Relaxed structures from a DFT study of CH3C(C)CH2 adsorbed on Al-terminated RuAl(100)

They can include metastable forms and reference structures, such as a clean host or a free molecule. Learned potentials proposed many of the starting structures, and made any amorphous part.

A slab (Al48C4H5Ru36), relaxed in rev-vdW-DF2 with the first 48 atoms held:
93
Lattice="10.7907 0 0 -4.1503 9.9606 0 0 0 25" pbc="T T F"
Al 0 0 6
Al 4.15 0.83 6
Al 8.3 1.66 6
Al 1.66 2.49 6
Al 5.81 3.32 6
Al -0.83 4.15 6
Al 3.32 4.98 6
Al 7.471 5.81 6
Al 0.83 6.64 6
Al 4.98 7.471 6
Al -1.66 8.3 6
Al 2.49 9.131 6
Ru 2.075 0.415 7.496
Ru 6.225 1.245 7.496
Ru -0.415 2.075 7.496
Ru 3.735 2.905 7.496
Ru 7.886 3.735 7.496
Ru 1.245 4.565 7.496
Ru 5.395 5.395 7.496
Ru -1.245 6.225 7.496
Ru 2.905 7.056 7.496
Ru 7.055 7.886 7.496
Ru 0.415 8.716 7.496
Ru 4.565 9.546 7.496
Al 0 0 8.993
Al 4.15 0.83 8.993
Al 8.3 1.66 8.993
Al 1.66 2.49 8.993
Al 5.81 3.32 8.993
Al -0.83 4.15 8.993
Al 3.32 4.98 8.993
Al 7.471 5.81 8.993
Al 0.83 6.64 8.993
Al 4.98 7.471 8.993
Al -1.66 8.3 8.993
Al 2.49 9.131 8.993
Ru 2.075 0.415 10.489
Ru 6.225 1.245 10.489
Ru -0.415 2.075 10.489
Ru 3.735 2.905 10.489
Ru 7.886 3.735 10.489
Ru 1.245 4.565 10.489
Ru 5.395 5.395 10.489
Ru -1.245 6.225 10.489
Ru 2.905 7.056 10.489
Ru 7.055 7.886 10.489
Ru 0.415 8.716 10.489
Ru 4.565 9.546 10.489
Al 4.155 0.827 11.963
Al 8.301 1.651 11.962
Al 1.661 2.495 11.964
Al 5.805 3.339 11.993
Al -0.819 4.159 11.967
Al 3.328 4.986 11.975
Al 7.462 5.813 11.979
Al 0.826 6.639 11.978
Al 4.984 7.458 11.997
Al -1.665 8.293 11.973
Al 2.488 9.131 11.97
Al 6.64 9.954 11.966
Ru 2.076 0.416 13.508
Ru 6.224 1.252 13.527
Ru -0.403 2.078 13.518
Ru 3.741 2.91 13.505
Ru 7.892 3.732 13.483
Ru 1.247 4.565 13.536
Ru 2.915 7.058 13.534
Ru 7.047 7.874 13.537
Ru 0.403 8.716 13.529
Ru 4.567 9.541 13.515
Ru 5.393 5.413 13.576
Ru -1.251 6.221 13.551
Al 4.145 0.842 14.785
Al 8.308 1.657 14.773
Al 1.683 2.49 14.787
Al -0.851 4.139 14.79
Al 3.335 4.974 14.812
Al 7.453 5.787 14.846
Al 0.849 6.648 14.794
Al -1.686 8.304 14.796
Al 2.493 9.133 14.776
Al 6.639 9.955 14.775
Al 5.842 3.237 14.922
Al 4.969 7.547 15.006
C 5.573 4.941 15.79
C 5.511 5.675 16.96
C 5.105 7.122 16.961
H 4.136 7.227 17.49
H 5.82 7.734 17.544
H 6.119 3.975 18.172
C 5.804 5.021 18.288
H 6.589 5.579 18.826
H 4.908 5.056 18.933

A slab (Al48C4H5Ru36), relaxed in rev-vdW-DF2 with the first 48 atoms held:
93
Lattice="10.7907 0 0 -4.1503 9.9606 0 0 0 25" pbc="T T F"
Al 0 0 6
Al 4.15 0.83 6
Al 8.3 1.66 6
Al 1.66 2.49 6
Al 5.81 3.32 6
Al -0.83 4.15 6
Al 3.32 4.98 6
Al 7.471 5.81 6
Al 0.83 6.64 6
Al 4.98 7.471 6
Al -1.66 8.3 6
Al 2.49 9.131 6
Ru 2.075 0.415 7.496
Ru 6.225 1.245 7.496
Ru -0.415 2.075 7.496
Ru 3.735 2.905 7.496
Ru 7.886 3.735 7.496
Ru 1.245 4.565 7.496
Ru 5.395 5.395 7.496
Ru -1.245 6.225 7.496
Ru 2.905 7.056 7.496
Ru 7.055 7.886 7.496
Ru 0.415 8.716 7.496
Ru 4.565 9.546 7.496
Al 0 0 8.993
Al 4.15 0.83 8.993
Al 8.3 1.66 8.993
Al 1.66 2.49 8.993
Al 5.81 3.32 8.993
Al -0.83 4.15 8.993
Al 3.32 4.98 8.993
Al 7.471 5.81 8.993
Al 0.83 6.64 8.993
Al 4.98 7.471 8.993
Al -1.66 8.3 8.993
Al 2.49 9.131 8.993
Ru 2.075 0.415 10.489
Ru 6.225 1.245 10.489
Ru -0.415 2.075 10.489
Ru 3.735 2.905 10.489
Ru 7.886 3.735 10.489
Ru 1.245 4.565 10.489
Ru 5.395 5.395 10.489
Ru -1.245 6.225 10.489
Ru 2.905 7.056 10.489
Ru 7.055 7.886 10.489
Ru 0.415 8.716 10.489
Ru 4.565 9.546 10.489
Al 10.782 0.012 11.959
Al 4.148 0.841 11.966
Al 8.302 1.653 11.971
Al 1.663 2.497 11.968
Al 5.806 3.326 11.969
Al -0.823 4.159 11.973
Al 3.326 4.978 11.993
Al 7.469 5.798 11.987
Al 0.82 6.638 11.976
Al 4.966 7.471 11.986
Al -1.642 8.298 11.958
Al 2.499 9.117 11.972
Ru 7.064 7.89 13.434
Ru 2.076 0.418 13.509
Ru 6.23 1.224 13.502
Ru -0.415 2.07 13.52
Ru 7.887 3.749 13.533
Ru 1.249 4.57 13.527
Ru 5.389 5.41 13.525
Ru 2.917 7.026 13.538
Ru 0.41 8.723 13.521
Ru 3.73 2.929 13.558
Ru -1.273 6.226 13.558
Ru 4.572 9.529 13.557
Al 5.825 3.294 14.741
Al 4.151 0.846 14.785
Al 8.295 1.666 14.78
Al 1.654 2.491 14.79
Al -0.822 4.148 14.793
Al 0.824 6.646 14.774
Al -1.69 8.306 14.781
Al 2.491 9.1 14.788
Al -4.135 9.932 14.78
Al 5.018 7.481 14.919
Al 3.264 4.968 15.016
Al 7.47 5.839 14.961
C 5.797 5.981 15.998
C 5.078 5.148 16.874
C 3.642 5.249 17.059
H 6.758 3.785 17.22
H 3.262 6.269 17.183
C 5.759 4.022 17.623
H 5.134 3.112 17.658
H 3.194 4.553 17.779
H 5.902 4.335 18.673
